Relaxed crystal structures

Ge7Sb2Te10 (R3m), no spin, relaxed in r2SCAN+rVV10:
{"group": "R3m", "cell": {"a": 4.174, "c": 108.118}, "sites": [["Ge", "3a", 0, 0, 0], ["Ge", "3a", 0, 0, 0.2997], ["Ge", "3a", 0, 0, 0.0902], ["Ge", "3a", 0, 0, 0.1905], ["Ge", "3a", 0, 0, 0.3897], ["Ge", "3a", 0, 0, 0.4905], ["Ge", "3a", 0, 0, 0.7904], ["Sb", "3a", 0, 0, 0.5971], ["Sb", "3a", 0, 0, 0.893], ["Te", "3a", 0, 0, 0.0432], ["Te", "3a", 0, 0, 0.1439], ["Te", "3a", 0, 0, 0.2448], ["Te", "3a", 0, 0, 0.3464], ["Te", "3a", 0, 0, 0.4438], ["Te", "3a", 0, 0, 0.5431], ["Te", "3a", 0, 0, 0.6463], ["Te", "3a", 0, 0, 0.7436], ["Te", "3a", 0, 0, 0.8438], ["Te", "3a", 0, 0, 0.9468]]}
